Relaxed surfaces of Li2TmPd2 (I4/mmm)

Miller indices refer to the conventional cell with roughly a = 3.4 Å, c = 15.0 Å. A slab's termination, or an adsorbate's site, needn't be the most stable one. Unless it was free, the lattice is the bulk crystal's, which may come from another functional.

A (001) slab (2 Li, 2 Pd and 1 Tm atoms), relaxed in RPBE:
5
Lattice="3.4368 0 0 0 3.4368 0 0 0 21.4751" pbc="T T F"
Li 0 0 7.661
Pd 1.718 1.718 9.081
Tm 0 0 10.738
Pd 1.718 1.718 12.394
Li 0 0 13.814

A (001) slab with H added as an adsorbate (1 H, 8 Li, 8 Pd and 4 Tm atoms), relaxed in RPBE with the first 12 atoms held:
21
Lattice="6.8736 0 0 0 6.8736 0 0 0 21.4751" pbc="T T F"
Li 0 0 6.411
Li 3.437 0 6.411
Li 0 3.437 6.411
Li 3.437 3.437 6.411
Pd 1.718 1.718 7.831
Pd 5.155 1.718 7.831
Pd 1.718 5.155 7.831
Pd 5.155 5.155 7.831
Tm 0 0 9.488
Tm 3.437 0 9.488
Tm 0 3.437 9.488
Tm 3.437 3.437 9.488
Pd 1.71 5.155 11.126
Pd 5.164 5.155 11.126
Pd 1.847 1.718 11.246
Pd 5.026 1.718 11.246
H 0 1.718 11.357
Li 0 3.502 12.556
Li 3.437 3.531 12.599
Li 0 6.808 12.556
Li 3.437 6.779 12.599

A (001) slab with H added as an adsorbate (1 H, 8 Li, 8 Pd and 4 Tm atoms), relaxed in RPBE with the first 12 atoms held:
21
Lattice="6.8736 0 0 0 6.8736 0 0 0 21.4751" pbc="T T F"
Li 0 0 6.411
Li 3.437 0 6.411
Li 0 3.437 6.411
Li 3.437 3.437 6.411
Pd 1.718 1.718 7.831
Pd 5.155 1.718 7.831
Pd 1.718 5.155 7.831
Pd 5.155 5.155 7.831
Tm 0 0 9.488
Tm 3.437 0 9.488
Tm 0 3.437 9.488
Tm 3.437 3.437 9.488
Pd 1.718 1.708 11.108
Pd 5.155 5.131 11.107
Pd 5.155 1.7 11.216
Pd 1.718 5.167 11.173
Li 3.52 0.053 12.587
Li 6.79 0.053 12.587
Li 3.476 3.375 12.564
Li 6.834 3.375 12.564
H 5.155 1.492 12.938

A (001) slab with S added as an adsorbate (8 Li, 8 Pd, 1 S and 4 Tm atoms), relaxed in RPBE with the first 12 atoms held:
21
Lattice="6.8736 0 0 0 6.8736 0 0 0 21.4751" pbc="T T F"
Li 0 0 6.411
Li 3.437 0 6.411
Li 0 3.437 6.411
Li 3.437 3.437 6.411
Pd 1.718 1.718 7.831
Pd 5.155 1.718 7.831
Pd 1.718 5.155 7.831
Pd 5.155 5.155 7.831
Tm 0 0 9.488
Tm 3.437 0 9.488
Tm 0 3.437 9.488
Tm 3.437 3.437 9.488
Pd 1.718 5.155 11.046
Pd 1.718 1.718 11.081
Pd 5.155 5.155 11.081
Pd 5.155 1.718 11.218
Li 0.11 3.547 12.752
Li 3.327 3.547 12.752
Li 0.11 6.764 12.752
Li 3.327 6.764 12.752
S 1.718 5.155 13.523

A (001) slab (4 Li, 4 Pd and 2 Tm atoms), relaxed in r2SCAN:
10
Lattice="3.3697 0 0 0 3.3697 0 0 0 28.8505" pbc="T T F"
Li 0 0 7.637
Pd 1.685 1.685 9.08
Tm 0 0 10.679
Pd 1.685 1.685 12.276
Li 0 0 13.706
Li 1.685 1.685 15.145
Pd 0 0 16.574
Tm 1.685 1.685 18.172
Pd 0 0 19.771
Li 1.685 1.685 21.213
